Relaxed structures from a DFT study of one Cr atom on free-standing monolayer 1T-HfSe2 with one Se vacancy in the upper face

They can include metastable forms and reference structures, such as a clean host or a free molecule. Learned potentials proposed many of the starting structures, and made any amorphous part.

A slab (CrHf16Se31, net moment 2 μB), relaxed in r2SCAN+rVV10:
48
Lattice="15.019 0 0 -7.5095 13.0068 0 0 0 17" pbc="T T F"
Se -0.002 2.257 6.744
Se 3.879 2.278 6.839
Se 11.136 2.278 6.839
Se -5.619 11.87 6.829
Se 5.615 11.87 6.829
Se 7.507 2.239 7.025
Se -1.925 5.451 6.966
Se 1.921 5.451 6.966
Se -3.785 8.653 7.001
Se -0.002 8.677 6.967
Se 3.781 8.653 7.001
Se 7.507 8.674 7.021
Se -1.865 11.96 6.952
Se 1.861 11.96 6.952
Se 5.659 5.469 7.071
Se 9.355 5.469 7.07
Hf 1.961 1.123 8.123
Hf 13.054 1.123 8.123
Hf -0.002 4.362 8.42
Hf 7.507 10.883 8.43
Hf 5.647 1.106 8.532
Hf 9.367 1.106 8.532
Hf -1.878 7.61 8.546
Hf 1.873 7.61 8.546
Hf -3.74 10.86 8.478
Hf -0.002 10.856 8.508
Hf 3.735 10.86 8.478
Hf 3.763 4.367 8.557
Hf 11.251 4.367 8.557
Hf 5.623 7.626 8.631
Hf 9.391 7.626 8.63
Hf 7.507 4.373 8.671
Se 3.617 0.06 9.952
Se 11.398 0.06 9.952
Se 1.793 3.103 9.977
Se 13.221 3.103 9.977
Se 7.507 0.01 10.103
Se 5.592 3.242 10.135
Se 9.422 3.242 10.135
Se -0.002 6.461 10.057
Se -1.894 9.797 10.069
Se 1.89 9.797 10.069
Se -5.67 9.901 10.075
Se 5.665 9.901 10.075
Se -3.724 6.51 10.155
Se 3.72 6.51 10.155
Se 7.507 6.548 10.194
Cr -0.002 0.817 10.256

A slab (CrHf16Se31, net moment 2 μB), relaxed in r2SCAN+rVV10:
48
Lattice="15.019 0 0 -7.5095 13.0068 0 0 0 17" pbc="T T F"
Se -0.004 2.224 6.762
Se -5.587 11.896 6.76
Se 5.582 11.897 6.763
Se 3.854 2.228 6.853
Se 11.162 2.227 6.857
Se -1.92 5.425 6.933
Se 1.914 5.425 6.932
Se -3.774 8.635 6.932
Se 3.769 8.636 6.933
Se 7.507 8.557 6.856
Se -0.003 8.672 6.923
Se -1.856 11.957 6.932
Se 1.852 11.957 6.932
Se 7.508 2.195 7.02
Se 5.652 5.409 7.019
Se 9.363 5.408 7.02
Hf 1.93 1.117 8.179
Hf 13.086 1.116 8.186
Hf 7.507 10.778 8.185
Hf -0.002 4.346 8.417
Hf -3.748 10.835 8.414
Hf 3.744 10.835 8.417
Hf 5.637 1.08 8.537
Hf 9.378 1.079 8.537
Hf 3.751 4.346 8.536
Hf 11.263 4.346 8.538
Hf -1.876 7.59 8.492
Hf 1.872 7.59 8.492
Hf 5.621 7.586 8.538
Hf 9.393 7.586 8.538
Hf -0.002 10.835 8.491
Hf 7.507 4.338 8.636
Se 3.603 0.007 9.956
Se 11.411 0.007 9.96
Se 1.806 3.118 9.958
Se 13.209 3.12 9.96
Se -0.002 6.467 10.023
Se -1.912 9.775 10.023
Se 1.907 9.774 10.023
Se 5.71 9.882 9.96
Se 9.306 9.883 9.959
Se 5.594 3.231 10.117
Se 9.42 3.232 10.118
Se -3.739 6.515 10.101
Se 3.734 6.514 10.101
Se 7.508 6.545 10.118
Se -0.003 12.986 10.1
Cr 0.008 0.005 10.24

A slab (CrHf16Se31), relaxed in r2SCAN+rVV10:
48
Lattice="15.019 0 0 -7.5095 13.0068 0 0 0 17" pbc="T T F"
Cr 5.617 9.702 6.47
Se 7.617 8.432 7.125
Se 3.921 2.265 7.203
Se 11.107 2.264 7.205
Se 3.611 8.583 7.233
Se 1.873 5.408 7.341
Se 5.648 5.406 7.322
Se 9.389 5.387 7.346
Se -3.749 8.656 7.333
Se -0.022 8.651 7.334
Se -1.879 11.938 7.338
Se 1.878 11.925 7.314
Se 5.702 12.02 7.273
Se -0.001 2.107 7.388
Se 7.508 2.181 7.354
Se -1.897 5.424 7.361
Se -5.72 11.959 7.404
Hf 2.162 1.26 8.627
Hf 12.863 1.27 8.643
Hf 7.494 10.487 8.654
Hf 5.604 7.599 8.839
Hf 3.816 10.797 8.816
Hf 5.715 1.072 8.934
Hf 9.33 1.06 8.91
Hf 0.001 4.369 8.888
Hf 3.793 4.453 8.932
Hf -1.885 7.599 8.913
Hf 1.852 7.588 8.936
Hf 9.397 7.553 8.938
Hf -3.746 10.811 8.869
Hf 0.023 10.799 8.855
Hf 7.512 4.37 8.971
Hf 11.214 4.433 8.961
Se 3.679 0.045 10.377
Se 11.347 0.011 10.356
Se 1.885 3.169 10.384
Se 13.135 3.159 10.401
Se 1.907 9.784 10.427
Se 5.687 9.796 10.424
Se 9.322 9.788 10.401
Se 9.386 3.23 10.475
Se 5.618 3.25 10.473
Se -3.749 6.519 10.53
Se -0.011 6.481 10.487
Se 3.76 6.537 10.487
Se 7.472 6.524 10.469
Se -1.888 9.779 10.452
Se 0.013 12.981 10.488

A slab (CrHf16Se31), relaxed in r2SCAN+rVV10:
48
Lattice="15.019 0 0 -7.5095 13.0068 0 0 0 17" pbc="T T F"
Cr -0.002 0.001 6.506
Se 3.939 2.277 7.13
Se 11.076 2.277 7.129
Se 7.507 8.457 7.13
Se -0.002 2.29 7.223
Se -5.53 11.864 7.223
Se 5.525 11.864 7.223
Se 7.507 2.192 7.337
Se -1.893 5.449 7.311
Se 1.889 5.449 7.311
Se 5.65 5.409 7.337
Se 9.365 5.409 7.337
Se -3.74 8.647 7.311
Se 3.735 8.647 7.311
Se -0.002 8.672 7.329
Se -1.849 11.922 7.311
Se 1.844 11.922 7.311
Hf 2.156 1.247 8.501
Hf 12.859 1.247 8.501
Hf 7.507 10.516 8.501
Hf 5.7 1.061 8.904
Hf 9.315 1.061 8.904
Hf -0.002 4.419 8.879
Hf 3.766 4.409 8.904
Hf 11.248 4.409 8.904
Hf 5.574 7.54 8.904
Hf 9.441 7.54 8.904
Hf -1.869 7.594 8.882
Hf 1.865 7.594 8.882
Hf -3.686 10.799 8.88
Hf -0.002 10.828 8.882
Hf 3.682 10.799 8.879
Hf 7.507 4.337 8.976
Se 3.634 0.059 10.313
Se 11.381 0.059 10.313
Se 1.866 3.121 10.313
Se 13.148 3.121 10.313
Se 5.739 9.83 10.313
Se 9.275 9.83 10.313
Se 5.606 3.239 10.46
Se 9.409 3.239 10.46
Se -3.751 6.508 10.494
Se -0.002 6.496 10.474
Se 3.747 6.508 10.494
Se 7.507 6.532 10.46
Se -1.887 9.761 10.474
Se 1.883 9.761 10.474
Se -0.002 13.002 10.494

A slab (CrHf16Se31, net moment 2 μB), relaxed in r2SCAN+rVV10:
48
Lattice="15.019 0 0 -7.5095 13.0068 0 0 0 17" pbc="T T F"
Se 5.55 11.878 6.747
Se 0.034 2.207 6.829
Se 11.101 2.222 6.84
Se 7.473 8.506 6.84
Se -5.583 11.936 6.829
Se 3.746 2.165 7.023
Se -1.92 5.413 6.953
Se 1.903 5.404 7.003
Se 9.321 5.383 7.025
Se -3.783 8.641 6.953
Se 3.746 8.616 6.969
Se -0.008 8.669 6.969
Se 1.824 11.946 6.969
Se -1.88 11.956 7.003
Se 7.448 2.169 7.073
Se 5.6 5.369 7.073
Hf 13.062 1.14 8.122
Hf 7.516 10.745 8.122
Hf 1.832 1.06 8.432
Hf 3.727 10.825 8.422
Hf -0.031 4.34 8.48
Hf 11.232 4.34 8.532
Hf -1.896 7.579 8.507
Hf 1.854 7.577 8.549
Hf 9.373 7.56 8.532
Hf -3.768 10.813 8.48
Hf -0.023 10.827 8.549
Hf 5.596 1.058 8.632
Hf 9.35 1.078 8.559
Hf 3.712 4.32 8.632
Hf 5.607 7.562 8.559
Hf 7.471 4.316 8.672
Se 11.431 0.004 9.979
Se 13.153 3.105 9.953
Se 9.263 9.841 9.953
Se 5.717 9.901 9.979
Se 1.763 3.147 10.076
Se 9.41 3.224 10.136
Se -0.034 6.47 10.07
Se 7.495 6.541 10.136
Se 11.251 6.498 10.104
Se -1.926 9.746 10.07
Se 1.91 9.776 10.06
Se -3.905 12.963 10.076
Se 5.589 3.229 10.196
Se 3.728 6.528 10.156
Se 0.006 12.975 10.156
Cr 6.788 12.593 10.253

A slab (CrHf16Se31), relaxed in r2SCAN+rVV10:
48
Lattice="15.019 0 0 -7.5095 13.0068 0 0 0 17" pbc="T T F"
Cr 15.009 0.002 6.638
Se -0.006 2.364 6.999
Se -5.476 11.828 6.995
Se 5.455 11.823 7.003
Se 3.854 2.225 7.078
Se 11.174 2.224 7.08
Se 7.512 8.564 7.077
Se 7.51 2.192 7.229
Se -1.904 5.45 7.199
Se 1.898 5.45 7.205
Se 5.649 5.412 7.222
Se 9.373 5.413 7.237
Se -3.744 8.639 7.206
Se 3.735 8.642 7.199
Se 0.002 8.674 7.221
Se -1.844 11.932 7.206
Se 1.839 11.928 7.193
Hf 2.017 1.17 8.469
Hf 13.006 1.153 8.473
Hf 7.495 10.685 8.473
Hf 0.001 4.386 8.745
Hf -3.694 10.806 8.74
Hf 5.673 1.077 8.778
Hf 9.359 1.063 8.774
Hf 7.516 4.335 8.846
Hf 3.763 4.384 8.771
Hf 11.26 4.364 8.789
Hf -1.87 7.584 8.773
Hf 1.878 7.599 8.775
Hf 5.596 7.571 8.766
Hf 9.403 7.568 8.788
Hf 0.018 10.84 8.775
Hf 3.734 10.828 8.75
Se 3.618 0.028 10.2
Se 11.378 0.037 10.228
Se 1.83 3.122 10.211
Se 13.169 3.128 10.216
Se 5.716 9.845 10.23
Se 9.294 9.851 10.205
Se 5.599 3.238 10.338
Se 9.403 3.234 10.347
Se -0.008 6.483 10.339
Se 7.497 6.534 10.339
Se -1.906 9.766 10.344
Se 1.886 9.763 10.336
Se 7.507 0 10.362
Se 3.754 6.504 10.361
Se 11.258 6.503 10.361
